Relaxed structures from a DFT study of Ga on Rh's site at the 1/2⟨110⟩ 60° dislocation in Rh (Fm-3m)

They can include metastable forms and reference structures, such as a clean host or a free molecule. Learned potentials proposed many of the starting structures, and made any amorphous part.

The defect in the dipole's cell (GaRh629), relaxed in PBEsol with the first 420 atoms held:
630
Lattice="40.6923 0 -0.6684 1.2043 26.2167 0.6924 0 0 8.0214" pbc="T T T"
Rh 19.523 1.009 -0.283
Rh 24.29 0.858 -0.246
Rh 25.884 3.016 -0.175
Rh 21.156 3.115 -0.21
Rh 22.783 5.244 -0.15
Rh 38.204 7.618 -0.202
Rh 30.61 3.037 -0.112
Rh 35.337 3.162 -0.056
Rh 27.461 5.187 -0.125
Rh 32.133 5.243 -0.098
Rh 36.815 5.379 -0.078
Rh 24.398 7.395 -0.107
Rh 29.011 7.377 -0.102
Rh 19.806 7.525 -0.113
Rh 33.62 7.463 -0.122
Rh 25.966 9.565 -0.075
Rh 21.406 9.667 -0.066
Rh 40.088 3.338 0.003
Rh 22.964 11.813 -0.026
Rh 23.121 18.385 0.141
Rh 2.021 7.829 0.24
Rh 22.22 22.829 0.285
Rh 23.88 24.935 0.37
Rh 0.868 5.543 0.703
Rh 2.701 1.299 0.774
Rh 7.524 1.367 0.937
Rh 4.237 3.482 0.891
Rh 17.13 1.117 1.041
Rh 12.33 1.321 1.006
Rh 9.119 3.534 1.036
Rh 40.47 7.722 1.049
Rh 21.91 0.917 1.071
Rh 23.523 3.05 1.142
Rh 18.78 3.206 1.115
Rh 13.991 3.427 1.091
Rh 5.761 5.64 1.101
Rh 28.246 3.013 1.191
Rh 25.124 5.201 1.198
Rh 29.797 5.202 1.227
Rh 20.435 5.313 1.179
Rh 34.471 5.305 1.249
Rh 15.682 5.508 1.171
Rh 10.679 5.668 1.161
Rh 22.096 7.448 1.227
Rh 26.704 7.371 1.234
Rh 31.317 7.41 1.23
Rh 35.918 7.533 1.186
Rh 17.535 7.624 1.223
Rh 13.092 7.872 1.235
Rh 32.972 3.09 1.255
Rh 37.709 3.246 1.306
Rh 39.172 5.462 1.281
Rh 8.712 7.89 1.279
Rh 23.683 9.601 1.267
Rh 19.139 9.757 1.275
Rh 14.644 9.988 1.295
Rh 10.167 10.113 1.344
Rh 25.233 11.763 1.299
Rh 20.701 11.896 1.32
Rh 16.198 12.118 1.341
Rh 4.257 7.856 1.431
Rh 5.706 10.07 1.444
Rh 7.198 12.293 1.428
Rh 11.697 12.292 1.371
Rh 22.263 14.033 1.359
Rh 17.765 14.255 1.383
Rh 13.247 14.443 1.402
Rh 8.709 14.504 1.432
Rh 19.325 16.389 1.43
Rh 14.805 16.59 1.442
Rh 2.382 25.305 1.436
Rh 2.685 12.212 1.54
Rh 4.172 14.444 1.496
Rh 5.676 16.668 1.478
Rh 10.244 16.691 1.451
Rh 20.916 18.511 1.486
Rh 16.405 18.732 1.489
Rh 7.199 18.879 1.478
Rh 11.812 18.861 1.483
Rh 22.987 20.644 1.546
Rh 18.137 20.854 1.539
Rh 4.077 21.012 1.474
Rh 13.427 21.012 1.526
Rh 8.749 21.069 1.501
Rh 5.6 23.218 1.488
Rh 7.151 25.407 1.544
Rh 1.209 9.975 1.613
Rh 19.818 22.943 1.608
Rh 15.054 23.141 1.586
Rh 10.326 23.24 1.551
Rh 11.919 25.398 1.622
Rh 21.478 25.03 1.687
Rh 16.687 25.248 1.658
Rh 0.304 1.219 2.051
Rh 1.797 3.434 2.077
Rh 5.11 1.342 2.204
Rh 9.931 1.367 2.315
Rh 6.673 3.512 2.323
Rh 3.327 5.594 2.303
Rh 24.29 0.858 2.428
Rh 19.523 1.009 2.391
Rh 14.732 1.227 2.363
Rh 16.392 3.313 2.441
Rh 11.568 3.517 2.406
Rh 25.884 3.016 2.499
Rh 21.156 3.115 2.464
Rh 22.783 5.244 2.524
Rh 27.461 5.187 2.549
Rh 18.073 5.403 2.511
Rh 13.223 5.612 2.504
Rh 8.193 5.663 2.482
Rh 38.204 7.618 2.472
Rh 30.61 3.037 2.562
Rh 35.337 3.162 2.617
Rh 32.133 5.243 2.576
Rh 36.815 5.379 2.596
Rh 24.398 7.395 2.567
Rh 29.011 7.377 2.572
Rh 19.806 7.525 2.561
Rh 33.62 7.463 2.552
Rh 15.296 7.746 2.563
Rh 10.905 7.923 2.589
Rh 25.966 9.565 2.599
Rh 21.406 9.667 2.608
Rh 16.886 9.868 2.619
Rh 22.964 11.813 2.648
Rh 40.088 3.338 2.677
Rh 6.492 7.859 2.666
Rh 7.936 10.096 2.723
Rh 12.404 10.082 2.652
Rh 18.446 12.002 2.666
Rh 13.949 12.223 2.691
Rh 9.446 12.31 2.731
Rh 20.013 14.139 2.709
Rh 15.511 14.36 2.73
Rh 4.946 12.263 2.812
Rh 6.442 14.485 2.795
Rh 10.978 14.492 2.751
Rh 21.568 16.268 2.755
Rh 17.072 16.499 2.775
Rh 7.96 16.694 2.798
Rh 12.528 16.655 2.783
Rh 23.121 18.385 2.815
Rh 18.676 18.633 2.826
Rh 4.893 18.845 2.82
Rh 14.114 18.809 2.823
Rh 9.506 18.885 2.816
Rh 6.413 21.054 2.822
Rh 3.238 23.165 2.794
Rh 4.764 25.371 2.82
Rh 2.021 7.829 2.913
Rh 3.464 10.04 2.855
Rh 20.527 20.749 2.879
Rh 15.775 20.943 2.871
Rh 11.086 21.055 2.852
Rh 17.43 23.051 2.935
Rh 7.963 23.243 2.859
Rh 12.687 23.206 2.908
Rh 9.538 25.418 2.928
Rh 22.22 22.829 2.959
Rh 23.88 24.935 3.044
Rh 19.08 25.14 3.009
Rh 14.3 25.339 2.979
Rh 2.701 1.299 3.447
Rh 0.868 5.543 3.376
Rh 7.524 1.367 3.611
Rh 4.237 3.482 3.565
Rh 21.91 0.917 3.744
Rh 17.13 1.117 3.714
Rh 12.33 1.321 3.679
Rh 9.119 3.534 3.71
Rh 40.47 7.722 3.722
Rh 23.523 3.05 3.816
Rh 18.78 3.206 3.788
Rh 13.991 3.427 3.765
Rh 15.682 5.508 3.845
Rh 5.761 5.64 3.775
Rh 10.679 5.668 3.835
Rh 28.247 3.013 3.864
Rh 32.972 3.09 3.929
Rh 25.124 5.201 3.871
Rh 29.797 5.202 3.901
Rh 20.435 5.313 3.852
Rh 34.471 5.305 3.923
Rh 22.096 7.448 3.901
Rh 26.704 7.371 3.908
Rh 31.317 7.41 3.904
Rh 35.918 7.533 3.86
Rh 17.535 7.624 3.897
Rh 13.092 7.872 3.909
Rh 23.683 9.601 3.941
Rh 19.139 9.757 3.949
Rh 37.709 3.246 3.98
Rh 39.172 5.462 3.955
Rh 8.712 7.89 3.953
Rh 14.644 9.988 3.969
Rh 10.167 10.113 4.018
Rh 25.233 11.763 3.972
Rh 20.7 11.896 3.994
Rh 16.198 12.118 4.015
Rh 11.697 12.292 4.044
Rh 22.263 14.033 4.033
Rh 4.257 7.856 4.105
Rh 5.706 10.07 4.117
Rh 7.198 12.293 4.102
Rh 17.765 14.255 4.057
Rh 13.247 14.443 4.076
Rh 8.709 14.504 4.106
Rh 19.325 16.389 4.104
Rh 14.805 16.59 4.116
Rh 10.244 16.691 4.125
Rh 4.077 21.012 4.148
Rh 2.382 25.305 4.11
Rh 2.685 12.212 4.213
Rh 4.172 14.444 4.17
Rh 5.676 16.668 4.152
Rh 20.916 18.511 4.16
Rh 16.405 18.732 4.162
Rh 7.199 18.879 4.152
Rh 11.812 18.861 4.156
Rh 22.987 20.644 4.22
Rh 18.137 20.854 4.213
Rh 13.427 21.012 4.2
Rh 8.749 21.069 4.175
Rh 5.6 23.218 4.161
Rh 10.326 23.24 4.225
Rh 7.151 25.407 4.217
Rh 1.209 9.975 4.286
Rh 19.818 22.943 4.282
Rh 15.054 23.141 4.26
Rh 16.687 25.248 4.332
Rh 11.919 25.398 4.295
Rh 21.478 25.03 4.36
Rh 0.304 1.219 4.725
Rh 1.797 3.434 4.751
Rh 5.11 1.342 4.877
Rh 14.732 1.227 5.036
Rh 9.931 1.367 4.989
Rh 6.672 3.512 4.996
Rh 3.327 5.594 4.977
Rh 24.29 0.858 5.102
Rh 19.523 1.009 5.065
Rh 21.156 3.115 5.138
Rh 16.392 3.313 5.115
Rh 11.568 3.517 5.079
Rh 38.204 7.618 5.146
Rh 25.884 3.016 5.173
Rh 30.61 3.037 5.236
Rh 22.783 5.244 5.198
Rh 27.461 5.187 5.223
Rh 32.133 5.243 5.25
Rh 18.073 5.403 5.184
Rh 13.223 5.612 5.177
Rh 8.193 5.663 5.156
Rh 24.398 7.395 5.241
Rh 29.011 7.377 5.246
Rh 19.806 7.525 5.234
Rh 33.62 7.463 5.226
Rh 15.296 7.746 5.237
Rh 35.337 3.162 5.291
Rh 40.088 3.338 5.35
Rh 36.815 5.379 5.27
Rh 6.492 7.859 5.34
Rh 10.905 7.923 5.263
Rh 25.966 9.565 5.272
Rh 21.406 9.667 5.282
Rh 16.886 9.868 5.293
Rh 12.404 10.082 5.325
Rh 22.964 11.813 5.321
Rh 18.446 12.002 5.34
Rh 7.936 10.096 5.397
Rh 13.949 12.223 5.365
Rh 9.446 12.31 5.404
Rh 20.013 14.139 5.382
Rh 15.511 14.36 5.403
Rh 10.978 14.492 5.425
Rh 21.568 16.268 5.429
Rh 17.072 16.499 5.448
Rh 3.464 10.04 5.529
Rh 4.946 12.263 5.486
Rh 6.442 14.485 5.469
Rh 7.96 16.694 5.472
Rh 12.528 16.655 5.456
Rh 23.121 18.385 5.488
Rh 18.676 18.633 5.5
Rh 4.893 18.845 5.494
Rh 14.114 18.809 5.497
Rh 9.506 18.885 5.49
Rh 15.775 20.943 5.544
Rh 6.413 21.054 5.496
Rh 11.086 21.055 5.526
Rh 3.238 23.165 5.468
Rh 7.963 23.243 5.533
Rh 4.764 25.371 5.494
Rh 2.021 7.829 5.587
Rh 20.527 20.749 5.552
Rh 22.22 22.829 5.633
Rh 17.43 23.051 5.608
Rh 12.687 23.206 5.582
Rh 9.538 25.418 5.602
Rh 23.88 24.935 5.718
Rh 19.08 25.14 5.682
Rh 14.3 25.339 5.653
Rh 0.868 5.543 6.05
Rh 2.701 1.299 6.121
Rh 4.237 3.482 6.239
Rh 7.524 1.367 6.284
Rh 21.91 0.917 6.418
Rh 17.13 1.117 6.388
Rh 12.33 1.321 6.353
Rh 13.991 3.427 6.438
Rh 9.119 3.534 6.383
Rh 5.761 5.64 6.449
Rh 40.47 7.722 6.396
Rh 23.523 3.05 6.489
Rh 28.247 3.013 6.538
Rh 18.78 3.206 6.462
Rh 25.124 5.201 6.545
Rh 20.435 5.313 6.526
Rh 15.682 5.508 6.518
Rh 10.679 5.668 6.509
Rh 35.918 7.533 6.533
Rh 32.972 3.09 6.603
Rh 29.797 5.202 6.575
Rh 34.471 5.305 6.596
Rh 39.172 5.462 6.629
Rh 22.096 7.448 6.574
Rh 26.704 7.371 6.581
Rh 31.317 7.41 6.577
Rh 17.535 7.624 6.571
Rh 8.712 7.89 6.627
Rh 13.092 7.872 6.583
Rh 23.683 9.601 6.614
Rh 19.139 9.757 6.622
Rh 14.644 9.988 6.643
Rh 25.233 11.763 6.646
Rh 37.709 3.246 6.654
Rh 10.167 10.113 6.691
Rh 20.701 11.896 6.667
Rh 16.198 12.118 6.689
Rh 11.697 12.292 6.718
Rh 22.263 14.033 6.706
Rh 17.765 14.255 6.731
Rh 4.257 7.856 6.778
Rh 5.706 10.071 6.791
Rh 7.198 12.293 6.775
Rh 4.172 14.444 6.843
Rh 13.247 14.443 6.75
Rh 8.709 14.504 6.78
Rh 19.325 16.389 6.778
Rh 14.805 16.59 6.79
Rh 5.676 16.668 6.826
Rh 10.244 16.691 6.799
Rh 20.916 18.511 6.834
Rh 16.405 18.732 6.836
Rh 7.199 18.879 6.826
Rh 11.812 18.861 6.83
Rh 4.077 21.012 6.821
Rh 8.749 21.069 6.848
Rh 5.6 23.218 6.835
Rh 2.382 25.305 6.784
Rh 2.685 12.212 6.887
Rh 22.987 20.644 6.893
Rh 18.137 20.854 6.886
Rh 13.427 21.012 6.874
Rh 15.054 23.141 6.934
Rh 10.326 23.24 6.898
Rh 7.151 25.407 6.891
Rh 1.209 9.975 6.96
Rh 19.818 22.943 6.956
Rh 21.478 25.03 7.035
Rh 16.687 25.248 7.006
Rh 11.919 25.398 6.969
Rh 0.304 1.219 7.398
Rh 1.797 3.434 7.424
Rh 5.11 1.342 7.551
Rh 14.732 1.227 7.71
Rh 9.931 1.367 7.662
Rh 6.672 3.512 7.67
Rh 3.327 5.594 7.651
Rh 16.392 3.313 7.788
Rh 11.568 3.517 7.753
Rh 8.193 5.663 7.829
Rh 18.073 5.403 7.858
Rh 13.223 5.612 7.851
Rh 15.296 7.746 7.911
Rh 10.905 7.924 7.936
Rh 6.492 7.859 8.014
Rh 16.886 9.868 7.967
Rh 12.404 10.082 7.999
Rh 18.446 12.002 8.014
Rh 13.949 12.223 8.038
Rh 7.936 10.096 8.07
Rh 9.446 12.31 8.078
Rh 20.013 14.139 8.057
Rh 15.511 14.36 8.078
Rh 6.442 14.485 8.143
Rh 10.978 14.492 8.1
Rh 21.568 16.268 8.102
Rh 17.072 16.499 8.123
Rh 7.96 16.694 8.146
Rh 12.528 16.655 8.131
Rh 3.238 23.165 8.142
Rh 3.464 10.04 8.202
Rh 4.946 12.263 8.16
Rh 18.676 18.633 8.174
Rh 4.893 18.845 8.168
Rh 14.114 18.809 8.171
Rh 9.506 18.885 8.164
Rh 20.527 20.749 8.227
Rh 15.775 20.943 8.219
Rh 6.413 21.054 8.171
Rh 11.086 21.055 8.2
Rh 7.963 23.243 8.207
Rh 4.764 25.371 8.168
Rh 17.43 23.051 8.283
Rh 12.687 23.206 8.256
Rh 14.3 25.339 8.327
Rh 9.538 25.418 8.276
Rh 19.08 25.14 8.357
Rh 39.64 9.877 -0.3
Rh 29.057 0.851 -0.173
Rh 35.098 9.698 -0.168
Rh 36.581 11.943 -0.23
Rh 33.529 14.044 -0.152
Rh 33.827 0.947 -0.064
Rh 30.534 9.588 -0.099
Rh 27.503 11.753 -0.053
Rh 32.039 11.81 -0.114
Rh 38.597 1.121 0.005
Rh 24.515 13.965 0.008
Rh 29.017 13.967 -0.044
Rh 26.047 16.142 0.04
Rh 30.517 16.197 -0.048
Rh 31.992 18.429 0.01
Rh 27.501 18.365 0.11
Rh 25.527 20.587 0.218
Rh 30.44 20.621 0.274
Rh 27.087 22.722 0.341
Rh 28.682 24.892 0.435
Rh 31.961 22.783 0.463
Rh 33.506 24.952 0.593
Rh 35.338 20.689 0.655
Rh 36.811 22.913 0.698
Rh 38.291 25.122 0.697
Rh 40.085 20.875 0.779
Rh 41.565 23.092 0.762
Rh 40.326 14.305 0.941
Rh 38.704 18.636 0.905
Rh 38.846 12.042 1.031
Rh 37.266 16.374 1.005
Rh 26.671 0.839 1.119
Rh 37.374 9.779 1.111
Rh 35.795 14.112 1.1
Rh 31.445 0.884 1.224
Rh 32.818 9.634 1.21
Rh 34.31 11.872 1.173
Rh 31.267 13.99 1.247
Rh 32.755 16.216 1.22
Ga 34.193 18.447 1.163
Rh 36.208 1.03 1.309
Rh 28.251 9.563 1.253
Rh 29.772 11.777 1.259
Rh 26.768 13.946 1.324
Rh 28.28 16.163 1.338
Rh 23.809 16.174 1.402
Rh 29.727 18.4 1.404
Rh 1.113 16.555 1.546
Rh 25.309 18.331 1.468
Rh 2.59 18.792 1.495
Rh 28.012 20.593 1.574
Rh 24.64 22.739 1.645
Rh 32.844 20.646 1.705
Rh 29.53 22.749 1.723
Rh 26.277 24.89 1.734
Rh 31.096 24.917 1.835
Rh 34.398 22.803 1.954
Rh 35.898 25.029 1.993
Rh 37.722 20.789 2.09
Rh 39.192 23.006 2.07
Rh 40.689 25.221 2.067
Rh 40.989 18.722 2.191
Rh 41.112 12.136 2.287
Rh 39.531 16.474 2.27
Rh 36.407 18.534 2.287
Rh 39.64 9.876 2.374
Rh 36.581 11.943 2.443
Rh 38.059 14.21 2.353
Rh 35.008 16.254 2.446
Rh 29.057 0.85 2.501
Rh 35.098 9.697 2.505
Rh 33.529 14.041 2.521
Rh 33.826 0.947 2.609
Rh 30.534 9.586 2.574
Rh 27.502 11.752 2.62
Rh 32.038 11.807 2.561
Rh 29.016 13.966 2.631
Rh 30.51 16.187 2.622
Rh 38.599 1.123 2.679
Rh 24.515 13.965 2.681
Rh 26.048 16.142 2.714
Rh 31.933 18.409 2.697
Rh 3.394 16.621 2.842
Rh 27.501 18.365 2.784
Rh 1.739 20.95 2.798
Rh 1.902 14.384 2.883
Rh 25.525 20.588 2.892
Rh 30.426 20.619 2.949
Rh 27.086 22.723 3.014
Rh 31.961 22.776 3.142
Rh 28.681 24.891 3.109
Rh 35.331 20.702 3.329
Rh 33.506 24.952 3.266
Rh 36.807 22.911 3.37
Rh 41.565 23.092 3.435
Rh 38.298 25.127 3.371
Rh 40.085 20.877 3.451
Rh 40.326 14.304 3.614
Rh 38.696 18.638 3.569
Rh 38.848 12.039 3.704
Rh 37.262 16.38 3.677
Rh 26.671 0.839 3.793
Rh 37.373 9.781 3.787
Rh 34.308 11.864 3.847
Rh 35.796 14.104 3.78
Rh 34.183 18.415 3.828
Rh 31.445 0.883 3.898
Rh 28.251 9.562 3.927
Rh 32.817 9.633 3.884
Rh 29.769 11.77 3.934
Rh 31.269 13.992 3.921
Rh 32.752 16.215 3.888
Rh 36.209 1.031 3.983
Rh 26.767 13.946 3.998
Rh 28.278 16.159 4.013
Rh 23.81 16.174 4.076
Rh 25.311 18.332 4.143
Rh 29.714 18.403 4.086
Rh 1.115 16.555 4.219
Rh 2.591 18.791 4.17
Rh 27.999 20.595 4.249
Rh 24.639 22.74 4.318
Rh 32.856 20.657 4.389
Rh 29.525 22.747 4.397
Rh 26.277 24.889 4.408
Rh 31.095 24.912 4.506
Rh 34.402 22.811 4.63
Rh 39.192 23.007 4.743
Rh 35.9 25.03 4.666
Rh 40.69 25.221 4.741
Rh 37.729 20.789 4.764
Rh 39.534 16.469 4.94
Rh 40.974 18.721 4.863
Rh 39.641 9.876 5.048
Rh 41.112 12.136 4.961
Rh 38.065 14.208 5.023
Rh 36.435 18.528 4.987
Rh 36.578 11.955 5.117
Rh 35.007 16.28 5.121
Rh 29.058 0.849 5.174
Rh 30.534 9.587 5.248
Rh 35.099 9.697 5.179
Rh 32.038 11.811 5.234
Rh 33.529 14.041 5.197
Rh 33.827 0.948 5.283
Rh 27.503 11.752 5.294
Rh 29.018 13.965 5.304
Rh 30.513 16.191 5.298
Rh 31.961 18.415 5.341
Rh 38.599 1.123 5.353
Rh 24.516 13.965 5.355
Rh 26.048 16.143 5.388
Rh 3.394 16.62 5.516
Rh 27.512 18.363 5.461
Rh 1.738 20.949 5.471
Rh 1.902 14.384 5.557
Rh 25.522 20.588 5.566
Rh 30.431 20.616 5.621
Rh 27.085 22.723 5.689
Rh 31.959 22.775 5.813
Rh 28.682 24.891 5.783
Rh 33.504 24.954 5.94
Rh 35.342 20.71 6
Rh 36.811 22.913 6.046
Rh 38.299 25.128 6.044
Rh 40.089 20.878 6.126
Rh 41.565 23.092 6.109
Rh 38.707 18.636 6.244
Rh 40.327 14.305 6.289
Rh 37.269 16.368 6.343
Rh 38.847 12.041 6.378
Rh 35.797 14.107 6.445
Rh 26.671 0.839 6.467
Rh 37.374 9.78 6.457
Rh 34.309 11.867 6.522
Rh 34.206 18.426 6.513
Rh 31.446 0.884 6.572
Rh 28.251 9.563 6.601
Rh 32.817 9.633 6.557
Rh 29.77 11.772 6.607
Rh 31.269 13.997 6.597
Rh 32.757 16.225 6.567
Rh 36.21 1.031 6.656
Rh 26.767 13.946 6.672
Rh 23.809 16.174 6.749
Rh 28.28 16.159 6.688
Rh 25.308 18.332 6.815
Rh 29.727 18.402 6.761
Rh 2.587 18.791 6.841
Rh 1.114 16.555 6.893
Rh 28.007 20.595 6.922
Rh 24.64 22.739 6.993
Rh 32.868 20.666 7.057
Rh 29.53 22.748 7.071
Rh 26.277 24.89 7.082
Rh 31.094 24.917 7.181
Rh 34.404 22.814 7.308
Rh 35.899 25.03 7.339
Rh 37.728 20.79 7.44
Rh 39.195 23.008 7.417
Rh 40.69 25.222 7.415
Rh 40.988 18.721 7.539
Rh 41.112 12.136 7.635
Rh 39.531 16.473 7.616
Rh 36.473 18.515 7.643
Rh 38.06 14.209 7.699
Rh 35.014 16.274 7.795
Rh 1.739 20.951 8.146
Rh 1.902 14.384 8.231
Rh 3.393 16.621 8.189
